Relaxed structures from a DFT study of the gas-phase silylation IrCl(CO)3 + Si2H6 → Ir(SiH3)(CO)3 + SiH3Cl

They can include metastable forms and fragments. Learned potentials proposed many of the starting structures.

A free molecule (3 C, 3 H, 1 Ir, 3 O and 1 Si atoms, singlet), relaxed in ωB97X-D3(BJ):
11
pbc="F F F"
Ir -0.113 0.421 -0.567
C 0.301 -1.163 -1.578
O 0.554 -2.121 -2.136
C -0.423 1.602 -2.073
O -0.605 2.297 -2.956
C -0.422 1.702 0.84
O -0.59 2.417 1.707
Si 0.266 -1.047 1.351
H -0.983 -1.202 2.151
H 0.717 -2.42 0.99
H 1.298 -0.487 2.271

An intermediate (3 C, 1 Cl, 6 H, 1 Ir, 3 O and 2 Si atoms, singlet), relaxed in ωB97X-D3(BJ):
16
pbc="F F F"
Ir -0.087 0.561 -0.5
C -0.032 -0.854 -1.819
O 0.034 -1.697 -2.571
C -1.663 1.528 -1.265
O -2.564 2.064 -1.689
C 0.158 1.717 1.033
O 0.333 2.373 1.939
Cl 1.542 1.853 -1.763
Si 1.873 -0.575 0.384
H 1.5 -1.68 1.311
H 2.72 0.381 1.139
H 2.664 -1.161 -0.726
Si -1.395 -0.88 0.892
H -1.012 -0.746 2.323
H -2.851 -0.577 0.8
H -1.221 -2.308 0.513
